Relaxed structures: Cmcm ZrSi2(010) on P4/nmm BaZrN2(001)

5 cells of ZrSi2(010) on 4 of BaZrN2(001), with [201] along [100]; the film is strained by +1.6% and +1.1% in the plane and −0.8% along its normal. The learned potential PET-MAD placed the film on the substrate, for up to three pairs of terminations. DFT then relaxed up to 6 Å on each side of the interface, with the rest of the substrate held and the rest of the film rigid, and the same atoms of each slab alone.

The interface (24 Ba, 48 N, 40 Si and 44 Zr atoms), relaxed in r2SCAN+rVV10:
156
Lattice="8.3253 0 0 0 8.3253 0 0 0 51.84" pbc="T T F"
Ba 0.007 2.078 6.708
Ba 4.17 2.078 6.708
Ba 0.007 6.241 6.708
Ba 4.17 6.241 6.708
N 2.077 4.157 7.056
N 6.24 4.157 7.056
N 2.077 8.32 7.056
N 6.24 8.32 7.056
Zr 2.082 4.161 9.032
Zr 6.245 4.161 9.032
Zr 2.082 8.323 9.032
Zr 6.245 8.323 9.032
N 2.081 2.079 9.769
N 6.244 2.079 9.769
N 0.002 4.159 9.766
N 4.165 4.159 9.766
N 2.081 6.242 9.769
N 6.244 6.242 9.769
N 0.002 8.322 9.766
N 4.165 8.322 9.766
Zr 0 2.081 10.489
Zr 4.163 2.081 10.489
Zr 0 6.244 10.489
Zr 4.163 6.244 10.489
N 0 2.081 12.479
N 4.163 2.081 12.479
N 0 6.244 12.479
N 4.163 6.244 12.479
Ba 2.081 0 12.662
Ba 6.244 0 12.662
Ba 2.081 4.163 12.662
Ba 6.244 4.163 12.662
Ba 0 2.081 15.206
Ba 4.163 2.081 15.206
Ba 0 6.244 15.206
Ba 4.163 6.244 15.206
N 2.081 0 15.389
N 6.244 0 15.389
N 2.081 4.163 15.389
N 6.244 4.163 15.389
Zr 2.081 0 17.381
Zr 6.244 0 17.381
Zr 2.081 4.163 17.381
Zr 6.244 4.163 17.381
N 0 0 18.115
N 4.163 0 18.115
N 2.081 2.081 18.115
N 6.244 2.081 18.115
N 0 4.163 18.115
N 4.163 4.163 18.115
N 2.081 6.244 18.115
N 6.244 6.244 18.115
Zr 0 2.081 18.849
Zr 4.163 2.081 18.849
Zr 0 6.244 18.849
Zr 4.163 6.244 18.849
N 0 2.081 20.84
N 4.163 2.081 20.84
N 0 6.244 20.84
N 4.163 6.244 20.84
Ba 2.081 0 21.023
Ba 6.244 0 21.023
Ba 2.081 4.163 21.023
Ba 6.244 4.163 21.023
Ba 0 2.081 23.568
Ba 4.163 2.081 23.568
Ba 0 6.244 23.568
Ba 4.163 6.244 23.568
N 2.081 0 23.751
N 6.244 0 23.751
N 2.081 4.163 23.751
N 6.244 4.163 23.751
Zr 2.07 0.013 25.74
Zr 6.258 0.012 25.74
Zr 6.256 4.15 25.74
Zr 2.069 4.152 25.74
N 4.166 0.006 26.409
N 4.161 4.158 26.411
N 2.077 6.247 26.414
N 6.251 6.242 26.409
N 0.003 0.05 26.525
N 2.033 2.084 26.52
N 6.295 2.08 26.526
N 8.324 4.114 26.525
Zr 4.165 6.245 27.125
Zr 4.163 2.081 27.177
Zr 0 6.245 27.181
Zr 0.003 2.082 27.318
N 4.156 2.079 29.108
N 4.168 6.245 29.092
N 8.32 6.247 29.112
N 0.008 2.085 29.462
Ba 2.247 4.189 29.452
Ba 6.219 4.322 29.457
Ba 2.113 8.168 29.457
Ba 6.088 8.299 29.454
Si 0.012 2.088 31.229
Si 5.013 0.452 32.592
Si 3.37 3.739 32.587
Si 6.711 5.435 32.598
Si 1.672 7.08 32.605
Zr 2.511 1.261 32.933
Zr 5.873 2.93 32.936
Zr 0.863 4.579 32.937
Zr 4.191 6.257 32.903
Zr 7.52 7.937 32.935
Si 0.859 0.43 35.027
Si 6.69 1.266 35.025
Si 4.191 2.095 35.031
Si 1.694 2.925 35.024
Si 7.525 3.76 35.028
Si 5.029 4.587 35.029
Si 2.521 5.421 35.032
Si 0.03 6.258 35.029
Si 5.864 7.093 35.032
Si 3.356 7.931 35.028
Zr 5.025 0.43 37.166
Zr 0.03 2.095 37.166
Zr 3.36 3.76 37.166
Zr 6.69 5.426 37.166
Zr 1.695 7.09 37.166
Si 2.528 1.261 37.947
Si 5.859 2.926 37.947
Si 0.863 4.591 37.947
Si 4.193 6.256 37.947
Si 7.524 7.922 37.947
Si 6.693 1.263 39.481
Si 1.698 2.928 39.481
Si 5.028 4.593 39.481
Si 0.033 6.258 39.481
Si 3.363 7.923 39.481
Zr 0.864 0.431 40.263
Zr 4.195 2.096 40.263
Zr 7.525 3.761 40.263
Zr 2.53 5.426 40.263
Zr 5.86 7.091 40.263
Si 5.028 0.431 42.406
Si 2.53 1.267 42.41
Si 0.033 2.096 42.406
Si 5.86 2.932 42.41
Si 3.363 3.761 42.406
Si 0.865 4.597 42.41
Si 6.693 5.426 42.406
Si 4.195 6.262 42.41
Si 1.698 7.091 42.406
Si 7.525 7.927 42.41
Zr 6.689 1.262 44.517
Zr 1.694 2.928 44.517
Zr 5.024 4.593 44.517
Zr 0.029 6.258 44.517
Zr 3.359 7.923 44.517
Si 0.861 0.429 45.041
Si 4.191 2.094 45.041
Si 7.521 3.759 45.041
Si 2.526 5.424 45.041
Si 5.856 7.089 45.041

The strained slab of Cmcm ZrSi2(010) alone (40 Si and 20 Zr atoms), relaxed in r2SCAN+rVV10:
60
Lattice="8.3253 0 0 0 8.3253 0 0 0 25.92" pbc="T T F"
Si 5.04 0.439 6.721
Si 0.045 2.103 6.726
Si 3.373 3.768 6.721
Si 6.702 5.434 6.719
Si 1.709 7.098 6.718
Zr 2.542 1.27 7.213
Zr 5.872 2.935 7.213
Zr 0.876 4.603 7.213
Zr 4.206 6.268 7.212
Zr 7.537 7.93 7.211
Si 0.877 0.439 9.317
Si 6.705 1.273 9.316
Si 4.208 2.104 9.318
Si 1.71 2.937 9.316
Si 7.537 3.769 9.318
Si 5.039 4.604 9.316
Si 2.542 5.434 9.317
Si 0.044 6.268 9.316
Si 5.872 7.099 9.318
Si 3.374 7.933 9.316
Zr 5.039 0.439 11.447
Zr 0.044 2.104 11.447
Zr 3.374 3.769 11.447
Zr 6.704 5.434 11.447
Zr 1.709 7.099 11.447
Si 2.543 1.27 12.228
Si 5.873 2.935 12.228
Si 0.878 4.6 12.228
Si 4.208 6.265 12.228
Si 7.538 7.93 12.228
Si 6.708 1.272 13.763
Si 1.712 2.937 13.763
Si 5.043 4.602 13.763
Si 0.048 6.267 13.763
Si 3.378 7.932 13.763
Zr 0.879 0.439 14.544
Zr 4.209 2.104 14.544
Zr 7.539 3.769 14.544
Zr 2.544 5.435 14.544
Zr 5.874 7.1 14.544
Si 5.042 0.44 16.687
Si 2.544 1.276 16.692
Si 0.047 2.105 16.687
Si 5.874 2.941 16.692
Si 3.377 3.77 16.687
Si 0.879 4.606 16.692
Si 6.707 5.435 16.687
Si 4.209 6.271 16.692
Si 1.712 7.1 16.687
Si 7.539 7.936 16.692
Zr 6.703 1.271 18.798
Zr 1.708 2.936 18.798
Zr 5.038 4.601 18.798
Zr 0.043 6.266 18.798
Zr 3.373 7.931 18.798
Si 0.875 0.438 19.322
Si 4.206 2.103 19.322
Si 7.536 3.768 19.322
Si 2.541 5.433 19.322
Si 5.871 7.098 19.322

The interface (24 Ba, 48 N, 40 Si and 44 Zr atoms), relaxed in r2SCAN+rVV10:
156
Lattice="8.3253 0 0 0 8.3253 0 0 0 51.84" pbc="T T F"
Ba 0.007 2.078 6.652
Ba 4.17 2.078 6.652
Ba 0.007 6.241 6.652
Ba 4.17 6.241 6.652
N 2.077 4.157 7
N 6.24 4.157 7
N 2.077 8.32 7
N 6.24 8.32 7
Zr 2.082 4.161 8.976
Zr 6.245 4.161 8.976
Zr 2.082 8.323 8.976
Zr 6.245 8.323 8.976
N 2.081 2.079 9.713
N 6.244 2.079 9.713
N 0.002 4.159 9.71
N 4.165 4.159 9.71
N 2.081 6.242 9.713
N 6.244 6.242 9.713
N 0.002 8.322 9.71
N 4.165 8.322 9.71
Zr 0 2.081 10.433
Zr 4.163 2.081 10.433
Zr 0 6.244 10.433
Zr 4.163 6.244 10.433
N 0 2.081 12.423
N 4.163 2.081 12.423
N 0 6.244 12.423
N 4.163 6.244 12.423
Ba 2.081 0 12.606
Ba 6.244 0 12.606
Ba 2.081 4.163 12.606
Ba 6.244 4.163 12.606
Ba 0 2.081 15.151
Ba 4.163 2.081 15.151
Ba 0 6.244 15.151
Ba 4.163 6.244 15.151
N 2.081 0 15.333
N 6.244 0 15.333
N 2.081 4.163 15.333
N 6.244 4.163 15.333
Zr 2.081 0 17.325
Zr 6.244 0 17.325
Zr 2.081 4.163 17.325
Zr 6.244 4.163 17.325
N 0 0 18.059
N 4.163 0 18.059
N 2.081 2.081 18.059
N 6.244 2.081 18.059
N 0 4.163 18.059
N 4.163 4.163 18.059
N 2.081 6.244 18.059
N 6.244 6.244 18.059
Zr 0 2.081 18.793
Zr 4.163 2.081 18.793
Zr 0 6.244 18.793
Zr 4.163 6.244 18.793
N 0 2.081 20.784
N 4.163 2.081 20.784
N 0 6.244 20.784
N 4.163 6.244 20.784
Ba 2.081 0 20.967
Ba 6.244 0 20.967
Ba 2.081 4.163 20.967
Ba 6.244 4.163 20.967
Ba 0 2.081 23.512
Ba 4.163 2.081 23.512
Ba 0 6.244 23.512
Ba 4.163 6.244 23.512
N 2.081 0 23.695
N 6.244 0 23.695
N 2.081 4.163 23.695
N 6.244 4.163 23.695
Zr 2.086 0.003 25.698
Zr 6.247 0.004 25.7
Zr 2.087 4.162 25.698
Zr 6.25 4.163 25.697
N 0.004 0.003 26.394
N 4.165 0.007 26.403
N 2.09 2.082 26.398
N 6.248 2.086 26.398
N 0.009 4.165 26.389
N 4.171 4.16 26.384
N 2.086 6.246 26.391
N 6.253 6.248 26.38
Zr 0.006 2.088 27.16
Zr 4.174 2.088 27.169
Zr 0.006 6.246 27.153
Zr 4.175 6.241 27.151
N 0.033 2.084 29.119
N 4.175 2.112 29.134
N 4.176 6.226 29.106
N 0.026 6.279 29.113
Ba 2.145 0.026 29.541
Ba 2.024 4.205 29.622
Ba 6.376 8.261 29.646
Ba 6.139 4.115 29.662
Si 6.54 1.591 32.753
Si 3.792 2.499 32.8
Si 7.882 6.39 32.839
Si 5.522 6.988 32.763
Si 2.788 7.987 32.846
Si 0.453 0.489 32.898
Si 1.463 3.222 32.933
Si 7.294 3.923 32.936
Si 2.214 5.591 32.948
Si 4.592 4.775 32.974
Zr 4.668 0.6 34.806
Zr 8.051 2.253 35.033
Zr 3.019 3.93 35.149
Zr 6.345 5.553 35.087
Zr 1.315 7.232 35.071
Si 2.204 1.406 35.748
Si 5.508 3.056 35.745
Si 3.856 6.441 35.739
Si 7.151 8.085 35.724
Si 0.513 4.746 35.776
Si 6.343 1.415 37.301
Si 1.348 3.081 37.301
Si 4.678 4.746 37.301
Si 8.008 6.411 37.301
Si 3.013 8.076 37.301
Zr 0.514 0.583 38.083
Zr 3.844 2.248 38.083
Zr 7.174 3.913 38.083
Zr 2.179 5.579 38.083
Zr 5.509 7.244 38.083
Si 4.674 0.581 40.206
Si 2.179 1.415 40.21
Si 8.004 2.246 40.206
Si 5.51 3.08 40.21
Si 3.009 3.912 40.206
Si 0.514 4.745 40.21
Si 6.339 5.577 40.206
Si 3.844 6.41 40.21
Si 1.344 7.242 40.206
Si 7.175 8.075 40.21
Zr 6.34 1.417 42.309
Zr 1.345 3.082 42.309
Zr 4.675 4.747 42.309
Zr 8.005 6.412 42.309
Zr 3.01 8.077 42.309
Si 0.513 0.583 43.193
Si 3.843 2.248 43.193
Si 7.173 3.913 43.193
Si 2.178 5.578 43.193
Si 5.508 7.243 43.193
Si 4.67 0.584 44.881
Si 8.001 2.249 44.881
Si 3.006 3.914 44.881
Si 6.336 5.579 44.881
Si 1.34 7.244 44.881
Zr 2.173 1.416 45.2
Zr 5.503 3.081 45.2
Zr 0.508 4.746 45.2
Zr 3.838 6.411 45.2
Zr 7.169 8.076 45.2

The strained slab of Cmcm ZrSi2(010) alone (40 Si and 20 Zr atoms), relaxed in r2SCAN+rVV10:
60
Lattice="8.3253 0 0 0 8.3253 0 0 0 25.6" pbc="T T F"
Si 0.557 0.602 6.62
Si 6.385 1.435 6.638
Si 3.887 2.267 6.62
Si 1.39 3.1 6.638
Si 7.217 3.933 6.62
Si 4.72 4.765 6.638
Si 2.222 5.597 6.62
Si 8.05 6.43 6.638
Si 5.552 7.263 6.62
Si 3.055 8.095 6.638
Zr 4.72 0.602 8.825
Zr 8.05 2.267 8.825
Zr 3.054 3.932 8.825
Zr 6.385 5.597 8.825
Zr 1.389 7.262 8.825
Si 2.222 1.435 9.5
Si 5.552 3.1 9.5
Si 0.557 4.765 9.5
Si 3.887 6.43 9.5
Si 7.217 8.095 9.5
Si 6.385 1.435 11.066
Si 1.39 3.1 11.066
Si 4.72 4.765 11.066
Si 8.05 6.43 11.066
Si 3.055 8.095 11.066
Zr 0.556 0.602 11.848
Zr 3.886 2.267 11.848
Zr 7.216 3.933 11.848
Zr 2.221 5.598 11.848
Zr 5.551 7.263 11.848
Si 4.716 0.601 13.97
Si 2.222 1.434 13.974
Si 8.046 2.265 13.97
Si 5.552 3.099 13.974
Si 3.051 3.931 13.97
Si 0.556 4.764 13.974
Si 6.381 5.596 13.97
Si 3.887 6.429 13.974
Si 1.386 7.261 13.97
Si 7.217 8.094 13.974
Zr 6.382 1.436 16.074
Zr 1.387 3.101 16.074
Zr 4.717 4.766 16.074
Zr 8.047 6.431 16.074
Zr 3.052 8.096 16.074
Si 0.555 0.602 16.957
Si 3.885 2.267 16.957
Si 7.216 3.932 16.957
Si 2.22 5.597 16.957
Si 5.551 7.262 16.957
Si 4.713 0.603 18.646
Si 8.043 2.268 18.646
Si 3.048 3.933 18.646
Si 6.378 5.598 18.646
Si 1.383 7.263 18.646
Zr 2.216 1.435 18.965
Zr 5.546 3.1 18.965
Zr 0.55 4.765 18.965
Zr 3.881 6.43 18.965
Zr 7.211 8.095 18.965

The interface (24 Ba, 48 N, 40 Si and 44 Zr atoms), relaxed in r2SCAN+rVV10:
156
Lattice="8.3253 0 0 0 8.3253 0 0 0 51.2" pbc="T T F"
Ba 0.007 2.078 6.895
Ba 4.17 2.078 6.895
Ba 0.007 6.241 6.895
Ba 4.17 6.241 6.895
N 2.077 4.157 7.243
N 6.24 4.157 7.243
N 2.077 8.32 7.243
N 6.24 8.32 7.243
Zr 2.082 4.161 9.219
Zr 6.245 4.161 9.219
Zr 2.082 8.323 9.219
Zr 6.245 8.323 9.219
N 2.081 2.079 9.956
N 6.244 2.079 9.956
N 0.002 4.159 9.953
N 4.165 4.159 9.953
N 2.081 6.242 9.956
N 6.244 6.242 9.956
N 0.002 8.322 9.953
N 4.165 8.322 9.953
Zr 0 2.081 10.677
Zr 4.163 2.081 10.677
Zr 0 6.244 10.677
Zr 4.163 6.244 10.677
N 0 2.081 12.666
N 4.163 2.081 12.666
N 0 6.244 12.666
N 4.163 6.244 12.666
Ba 2.081 0 12.849
Ba 6.244 0 12.849
Ba 2.081 4.163 12.849
Ba 6.244 4.163 12.849
Ba 0 2.081 15.394
Ba 4.163 2.081 15.394
Ba 0 6.244 15.394
Ba 4.163 6.244 15.394
N 2.081 0 15.576
N 6.244 0 15.576
N 2.081 4.163 15.576
N 6.244 4.163 15.576
Zr 2.081 0 17.568
Zr 6.244 0 17.568
Zr 2.081 4.163 17.568
Zr 6.244 4.163 17.568
N 0 0 18.302
N 4.163 0 18.302
N 2.081 2.081 18.302
N 6.244 2.081 18.302
N 0 4.163 18.302
N 4.163 4.163 18.302
N 2.081 6.244 18.302
N 6.244 6.244 18.302
Zr 0 2.081 19.036
Zr 4.163 2.081 19.036
Zr 0 6.244 19.036
Zr 4.163 6.244 19.036
N 0 2.081 21.028
N 4.163 2.081 21.028
N 0 6.244 21.028
N 4.163 6.244 21.028
Ba 2.081 0 21.21
Ba 6.244 0 21.21
Ba 2.081 4.163 21.21
Ba 6.244 4.163 21.21
Ba 0 2.081 23.755
Ba 4.163 2.081 23.755
Ba 0 6.244 23.755
Ba 4.163 6.244 23.755
N 2.081 0 23.938
N 6.244 0 23.938
N 2.081 4.163 23.938
N 6.244 4.163 23.938
Zr 2.081 0 25.919
Zr 6.244 0 25.911
Zr 2.081 4.163 25.931
Zr 6.244 4.163 25.917
N 6.233 2.083 26.649
N 6.254 6.243 26.649
N 0.001 0.003 26.666
N 2.078 2.08 26.684
N -0.001 4.174 26.682
N 4.163 4.151 26.681
N 2.085 6.245 26.684
N 4.161 8.322 26.667
Zr 4.141 2.055 27.419
Zr 8.29 2.108 27.43
Zr 4.197 6.216 27.429
Zr 0.021 6.271 27.419
Ba 6.244 0.001 29.283
Ba 2.086 8.32 29.339
N 4.071 1.859 29.436
N 8.091 2.164 29.421
Ba 6.243 4.163 29.381
N 4.395 6.163 29.42
N 0.09 6.468 29.436
Ba 2.079 4.161 29.539
Zr 3.966 1.228 31.599
Zr 0.195 7.1 31.6
Zr 7.424 2.29 31.731
Zr 5.062 6.038 31.731
Zr 2.08 4.164 32.308
Si 6.243 0.002 32.409
Si 1.403 1.458 32.494
Si 4.788 3.487 32.511
Si 7.698 4.842 32.512
Si 2.758 6.87 32.496
Si 5.471 1.702 33.97
Si 7.015 6.627 33.97
Si 0.385 3.27 34.098
Si 3.775 5.06 34.097
Si 2.081 0.002 34.261
Zr 7.902 0.793 34.871
Zr 2.956 2.487 34.895
Zr 6.243 4.165 34.913
Zr 1.205 5.842 34.896
Zr 4.584 7.536 34.871
Si 6.244 0.002 37.013
Si 3.744 0.834 37.01
Si 1.249 1.667 37.013
Si 7.074 2.499 37.01
Si 4.579 3.332 37.013
Si 2.079 4.164 37.01
Si 7.909 4.997 37.013
Si 5.409 5.829 37.01
Si 2.914 6.662 37.013
Si 0.414 7.494 37.01
Zr 2.079 0.003 39.138
Zr 5.409 1.668 39.138
Zr 0.414 3.333 39.138
Zr 3.744 4.998 39.138
Zr 7.074 6.663 39.138
Si 7.908 0.834 39.919
Si 2.913 2.499 39.919
Si 6.243 4.164 39.919
Si 1.248 5.829 39.919
Si 4.578 7.494 39.919
Si 3.746 0.834 41.469
Si 7.076 2.499 41.469
Si 2.081 4.164 41.469
Si 5.411 5.829 41.469
Si 0.416 7.494 41.469
Zr 6.242 0 42.195
Zr 1.247 1.665 42.195
Zr 4.577 3.33 42.195
Zr 7.907 4.995 42.195
Zr 2.912 6.66 42.195
Si 2.078 0.005 44.349
Si 7.909 0.826 44.35
Si 5.408 1.67 44.349
Si 2.914 2.491 44.35
Si 0.413 3.335 44.349
Si 6.244 4.156 44.35
Si 3.743 5 44.349
Si 1.249 5.821 44.35
Si 7.073 6.665 44.349
Si 4.579 7.486 44.35

The strained slab of Cmcm ZrSi2(010) alone (40 Si and 20 Zr atoms), relaxed in r2SCAN+rVV10:
60
Lattice="8.3253 0 0 0 8.3253 0 0 0 25.6" pbc="T T F"
Zr 3.76 0.84 6.613
Zr 7.09 2.506 6.614
Zr 2.094 4.171 6.614
Zr 5.425 5.837 6.613
Zr 0.43 7.5 6.612
Si 2.927 6.668 6.944
Si 6.258 0.008 6.951
Si 1.262 1.672 6.965
Si 4.593 3.338 6.964
Si 7.923 5.004 6.964
Si 2.097 0.005 8.647
Si 5.427 1.671 8.648
Si 0.43 3.338 8.65
Si 3.759 5.005 8.647
Si 7.09 6.67 8.648
Zr 7.925 0.84 9.521
Zr 2.929 2.505 9.52
Zr 6.258 4.171 9.52
Zr 1.263 5.835 9.521
Zr 4.594 7.501 9.521
Si 6.26 0.007 11.629
Si 3.76 0.839 11.625
Si 1.265 1.672 11.629
Si 7.09 2.504 11.625
Si 4.595 3.337 11.629
Si 2.095 4.169 11.625
Si 7.925 5.002 11.629
Si 5.425 5.834 11.625
Si 2.93 6.668 11.629
Si 0.429 7.499 11.625
Zr 2.095 0.008 13.753
Zr 5.425 1.673 13.753
Zr 0.43 3.338 13.753
Zr 3.76 5.003 13.753
Zr 7.09 6.668 13.753
Si 7.924 0.839 14.534
Si 2.928 2.504 14.534
Si 6.259 4.169 14.534
Si 1.263 5.834 14.534
Si 4.593 7.499 14.534
Si 3.762 0.839 16.084
Si 7.092 2.504 16.084
Si 2.097 4.17 16.084
Si 5.427 5.835 16.084
Si 0.432 7.5 16.084
Zr 6.258 0.005 16.811
Zr 1.263 1.67 16.811
Zr 4.593 3.335 16.811
Zr 7.923 5 16.811
Zr 2.928 6.665 16.811
Si 2.094 0.01 18.964
Si 7.925 0.831 18.965
Si 5.424 1.675 18.964
Si 2.93 2.496 18.965
Si 0.428 3.341 18.964
Si 6.26 4.161 18.965
Si 3.759 5.006 18.964
Si 1.265 5.826 18.965
Si 7.089 6.671 18.964
Si 4.595 7.491 18.965
